Relaxed structures: P63/mmc AgAlO2(10-10) on Pm-3m SrTiO3(110)

2 cells of AgAlO2(10-10) on 3 of SrTiO3(110), with [1-210] along [1-10]; the film is strained by −3.8% and −4.2% in the plane and +2.3% along its normal. The learned potential PET-MAD placed the film on the substrate, for up to three pairs of terminations. DFT then relaxed up to 6 Å on each side of the interface, with the rest of the substrate held and the rest of the film rigid, and the same atoms of each slab alone.

The interface (32 Ag, 32 Al, 127 O, 21 Sr and 21 Ti atoms), relaxed in r2SCAN+rVV10:
233
Lattice="0 5.5182 0 -11.7059 0 0 0 0 53.76" pbc="T T F"
O -9.752 4.438 6.976
O -5.85 4.438 6.976
O -1.948 4.438 6.976
O -11.704 2.602 7.881
O -7.802 2.602 7.881
O -3.9 2.602 7.881
Ti -9.754 3.034 8.004
Ti -5.852 3.034 8.004
Ti -1.95 3.034 8.004
Sr -11.704 0.075 8.058
Sr -7.802 0.075 8.058
Sr -3.901 0.075 8.058
O -9.754 1.203 9.294
O -5.852 1.203 9.294
O -1.95 1.203 9.294
O -9.755 3.964 9.555
O -5.854 3.964 9.555
O -1.952 3.964 9.555
Ti -9.753 0.065 10.782
Ti -5.851 0.065 10.782
Ti -1.949 0.065 10.782
Sr -11.705 2.793 10.828
Sr -7.803 2.793 10.828
Sr -3.901 2.793 10.828
O -7.804 5.502 10.789
O -3.902 5.502 10.789
O 0 5.502 10.789
O -9.755 1.38 12.174
O -5.853 1.38 12.174
O -1.951 1.38 12.174
O -9.755 4.139 12.174
O -5.853 4.139 12.174
O -1.951 4.139 12.174
Sr -7.804 0 13.554
Sr -3.902 0 13.554
Sr 0 0 13.554
Ti -9.755 2.759 13.554
O -7.804 2.759 13.554
Ti -5.853 2.759 13.554
O -3.902 2.759 13.554
Ti -1.951 2.759 13.554
O 0 2.759 13.554
O -9.755 1.38 14.934
O -5.853 1.38 14.934
O -1.951 1.38 14.934
O -9.755 4.139 14.934
O -5.853 4.139 14.934
O -1.951 4.139 14.934
Ti -9.755 0 16.313
O -7.804 0 16.313
Ti -5.853 0 16.313
O -3.902 0 16.313
Ti -1.951 0 16.313
O 0 0 16.313
Sr -7.804 2.759 16.313
Sr -3.902 2.759 16.313
Sr 0 2.759 16.313
O -9.755 1.38 17.693
O -5.853 1.38 17.693
O -1.951 1.38 17.693
O -9.755 4.139 17.693
O -5.853 4.139 17.693
O -1.951 4.139 17.693
Sr -7.804 0 19.072
Sr -3.902 0 19.072
Sr 0 0 19.072
Ti -9.755 2.759 19.072
O -7.804 2.759 19.072
Ti -5.853 2.759 19.072
O -3.902 2.759 19.072
Ti -1.951 2.759 19.072
O 0 2.759 19.072
O -5.851 4.244 20.278
O -9.75 1.368 20.494
O -1.956 1.369 20.496
O -9.761 4.096 20.461
O -1.943 4.098 20.46
O -5.852 1.442 20.55
O 0.001 5.505 21.748
Sr -0.001 2.736 21.814
Sr -7.877 2.751 21.759
Sr -3.833 2.752 21.759
O -7.833 5.445 21.844
O -3.869 5.444 21.847
Ti -5.857 5.513 21.827
Ti -9.779 0.036 21.853
Ti -1.934 0.036 21.854
O -5.855 3.767 22.753
O -9.938 4.014 23.208
O -1.765 4.013 23.207
O -5.851 1.008 23.399
O -9.813 1.167 23.367
O -1.889 1.167 23.371
Ti -5.858 2.876 24.322
O -7.845 2.653 24.352
O -3.858 2.658 24.35
Ti -9.772 2.884 24.604
Ti -1.94 2.884 24.602
Sr -7.859 5.513 24.622
Sr -3.848 5.515 24.624
Sr 0 5.432 24.681
O -11.702 2.422 24.759
O -5.852 4.337 25.275
O -9.846 4.072 25.978
O -1.85 4.073 25.976
O -7.953 0.018 27.051
O -3.745 0.009 27.054
O -7.891 2.672 27.134
O -3.797 2.662 27.126
Ag -5.843 2.691 27.153
Ag -5.849 5.508 27.3
Al -8.84 4.09 27.742
Al -2.852 4.083 27.739
Al -8.611 1.341 28.066
Al -3.08 1.333 28.064
Ag -11.698 2.701 28.622
Ag -11.699 5.481 28.649
O -9.698 2.709 28.723
O -1.992 2.702 28.72
O -9.695 5.477 28.724
O -1.996 5.47 28.719
O -7.869 4.097 29.631
O -3.823 4.09 29.628
O -7.855 1.332 29.712
Ag -5.846 1.339 29.739
O -3.836 1.325 29.71
Ag -5.846 4.082 29.689
Al -8.787 2.735 30.479
Al -2.903 2.728 30.476
Al -2.905 5.446 30.48
Al -8.787 5.453 30.483
Ag -11.698 1.328 31.274
O -9.692 1.334 31.32
O -1.999 1.328 31.317
Ag -11.698 4.085 31.265
O -9.695 4.093 31.33
O -1.996 4.087 31.328
O -7.862 2.716 32.182
Ag -5.845 2.711 32.22
O -3.828 2.71 32.18
O -7.862 5.47 32.183
Ag -5.845 5.462 32.216
O -3.828 5.464 32.181
Al -8.771 1.333 33.028
Al -2.919 1.329 33.026
Al -8.771 4.093 33.028
Al -2.919 4.088 33.026
Ag -11.697 2.697 33.864
O -9.685 2.712 33.874
O -2.006 2.71 33.873
Ag -11.697 5.456 33.864
O -9.685 5.471 33.874
O -2.006 5.469 33.873
O -7.858 1.336 34.723
Ag -5.844 1.319 34.73
O -3.831 1.328 34.721
O -7.858 4.095 34.723
Ag -5.844 4.079 34.73
O -3.831 4.087 34.721
Al -8.771 2.713 35.569
Al -2.919 2.708 35.567
Al -8.771 5.472 35.569
Al -2.919 5.467 35.567
Ag -11.697 1.317 36.405
O -9.685 1.332 36.415
O -2.006 1.33 36.414
Ag -11.697 4.076 36.405
O -9.685 4.091 36.415
O -2.006 4.089 36.414
O -7.858 2.715 37.264
Ag -5.844 2.699 37.272
O -3.831 2.707 37.262
O -7.858 5.474 37.264
Ag -5.844 5.458 37.272
O -3.831 5.466 37.262
Al -8.771 1.333 38.11
Al -2.919 1.329 38.108
Al -8.771 4.093 38.11
Al -2.919 4.088 38.108
Ag -11.697 2.697 38.947
Ag -11.697 5.456 38.947
O -9.685 2.712 38.956
O -2.006 2.71 38.955
O -9.685 5.471 38.956
O -2.006 5.469 38.955
O -7.858 1.336 39.806
Ag -5.844 1.319 39.813
O -3.831 1.328 39.803
O -7.858 4.095 39.806
Ag -5.844 4.079 39.813
O -3.831 4.087 39.803
Al -2.919 2.708 40.65
Al -2.919 5.467 40.65
Al -8.771 2.713 40.651
Al -8.771 5.472 40.651
Ag -11.697 1.321 41.512
O -9.681 1.332 41.49
O -2.01 1.328 41.489
Ag -11.697 4.08 41.512
O -9.681 4.091 41.49
O -2.01 4.087 41.489
O -7.849 2.713 42.34
O -3.843 2.708 42.337
O -7.849 5.472 42.34
O -3.843 5.467 42.337
Ag -5.845 2.701 42.386
Ag -5.845 5.461 42.386
Al -8.755 1.333 43.178
Al -2.938 1.328 43.177
Al -8.755 4.092 43.178
Al -2.938 4.087 43.177
O -9.692 2.712 43.977
O -2.001 2.707 43.978
O -9.692 5.471 43.977
O -2.001 5.466 43.978
Ag -11.699 2.698 44.099
Ag -11.699 5.457 44.099
O -7.874 1.332 44.938
O -3.821 1.328 44.935
O -7.874 4.091 44.938
O -3.821 4.087 44.935
Ag -5.848 1.322 44.981
Ag -5.848 4.081 44.981
Al -8.944 2.712 45.684
Al -2.752 2.708 45.682
Al -8.944 5.472 45.684
Al -2.752 5.467 45.682
O -9.633 1.332 46.589
O -2.067 1.328 46.589
O -9.633 4.091 46.589
O -2.067 4.087 46.589
Ag -11.702 1.327 46.805
Ag -11.702 4.086 46.805

The strained slab of P63/mmc AgAlO2(10-10) alone (32 Ag, 32 Al and 64 O atoms), relaxed in r2SCAN+rVV10:
128
Lattice="0 5.5182 0 -11.7059 0 0 0 0 33.6" pbc="T T F"
Ag -5.848 2.706 6.837
Ag -5.848 5.465 6.837
O -7.916 2.71 7.045
O -3.78 2.704 7.044
O -7.916 5.469 7.045
O -3.78 5.463 7.044
Al -3.091 1.325 7.949
Al -3.091 4.084 7.949
Al -8.604 1.33 7.951
Al -8.604 4.089 7.951
Ag -11.7 2.704 8.631
Ag -11.7 5.464 8.631
O -9.68 2.71 8.693
O -2.014 2.704 8.69
O -9.68 5.469 8.693
O -2.014 5.463 8.69
Ag -5.846 1.322 9.531
Ag -5.847 4.082 9.531
O -7.855 1.33 9.647
O -3.837 1.325 9.646
O -7.855 4.09 9.647
O -3.838 4.084 9.646
Al -8.792 2.71 10.457
Al -2.9 2.705 10.455
Al -8.792 5.469 10.457
Al -2.9 5.463 10.455
Ag -11.699 1.322 11.243
Ag -11.699 4.081 11.243
O -9.695 1.331 11.29
O -1.997 1.325 11.287
O -9.695 4.09 11.29
O -1.997 4.084 11.288
O -7.864 2.711 12.141
Ag -5.846 2.702 12.124
O -3.827 2.705 12.14
O -7.864 5.47 12.141
Ag -5.846 5.461 12.124
O -3.827 5.464 12.14
Al -8.772 1.331 12.99
Al -2.919 1.326 12.988
Al -8.772 4.09 12.99
Al -2.919 4.085 12.988
Ag -11.698 2.694 13.826
O -9.685 2.709 13.836
O -2.006 2.708 13.834
Ag -11.698 5.454 13.826
O -9.685 5.468 13.836
O -2.006 5.467 13.834
O -7.858 1.333 14.685
Ag -5.844 1.317 14.692
O -3.831 1.325 14.682
O -7.858 4.093 14.685
Ag -5.844 4.076 14.692
O -3.831 4.084 14.682
Al -8.772 2.711 15.531
Al -2.919 2.706 15.529
Al -8.772 5.47 15.531
Al -2.919 5.465 15.529
Ag -11.698 1.315 16.367
O -9.685 1.33 16.377
O -2.006 1.328 16.375
Ag -11.698 4.074 16.367
O -9.685 4.089 16.377
O -2.006 4.087 16.375
O -7.858 2.713 17.226
Ag -5.844 2.696 17.233
O -3.831 2.705 17.224
O -7.858 5.472 17.226
Ag -5.844 5.456 17.233
O -3.831 5.464 17.224
Al -8.772 1.331 18.072
Al -2.919 1.326 18.07
Al -8.772 4.09 18.072
Al -2.919 4.085 18.07
Ag -11.698 2.694 18.908
O -9.685 2.709 18.918
O -2.006 2.708 18.916
Ag -11.698 5.454 18.908
O -9.685 5.468 18.918
O -2.006 5.467 18.916
O -7.858 1.333 19.767
Ag -5.844 1.317 19.774
O -3.831 1.325 19.765
O -7.858 4.093 19.767
Ag -5.844 4.076 19.774
O -3.831 4.084 19.765
Al -8.772 2.711 20.613
Al -2.919 2.706 20.611
Al -8.772 5.47 20.613
Al -2.919 5.465 20.611
Ag -11.697 1.319 21.474
O -9.681 1.33 21.451
O -2.01 1.326 21.45
Ag -11.697 4.078 21.474
O -9.681 4.089 21.451
O -2.01 4.085 21.45
O -7.849 2.711 22.302
Ag -5.845 2.699 22.348
O -3.843 2.705 22.299
O -7.849 5.47 22.302
Ag -5.845 5.458 22.348
O -3.843 5.464 22.299
Al -8.755 1.331 23.139
Al -2.938 1.326 23.138
Al -8.755 4.09 23.139
Al -2.938 4.085 23.138
O -9.692 2.71 23.938
O -2.001 2.705 23.939
O -9.692 5.469 23.938
O -2.001 5.464 23.939
Ag -11.699 2.696 24.06
Ag -11.699 5.455 24.06
O -7.874 1.33 24.9
Ag -5.848 1.32 24.942
O -3.821 1.326 24.896
O -7.874 4.089 24.9
Ag -5.848 4.079 24.942
O -3.821 4.085 24.896
Al -8.944 2.71 25.646
Al -2.753 2.705 25.643
Al -8.944 5.469 25.646
Al -2.753 5.464 25.643
O -9.634 1.33 26.551
O -2.067 1.325 26.551
O -9.634 4.089 26.551
O -2.067 4.084 26.551
Ag -11.702 1.325 26.766
Ag -11.702 4.084 26.766
